Relaxed surfaces of MoO3 (P21/m)

Miller indices refer to the conventional cell with roughly a = 3.9 Å, b = 3.7 Å, c = 7.2 Å, beta = 103.7°. A slab's termination, or an adsorbate's site, needn't be the most stable one. Unless it was free, the lattice is the bulk crystal's, which may come from another functional.

A (001) slab (4 Mo and 12 O atoms), relaxed in r2SCAN+D4:
16
Lattice="3.673 0 0 0 3.9107 0 0 0 27.8019" pbc="T T F"
O 2.755 3.774 7.278
Mo 2.755 3.609 8.935
O 2.755 1.877 9.155
O 0.918 3.91 9.475
O 2.755 3.909 11.316
O 0.918 2.03 11.631
Mo 0.918 0.301 11.854
O 0.918 0.137 13.513
O 2.755 2.104 14.289
Mo 2.755 1.941 15.948
O 2.755 0.212 16.171
O 0.918 2.244 16.486
O 2.755 2.243 18.327
O 0.918 0.365 18.647
Mo 0.918 2.543 18.867
O 0.918 2.378 20.524
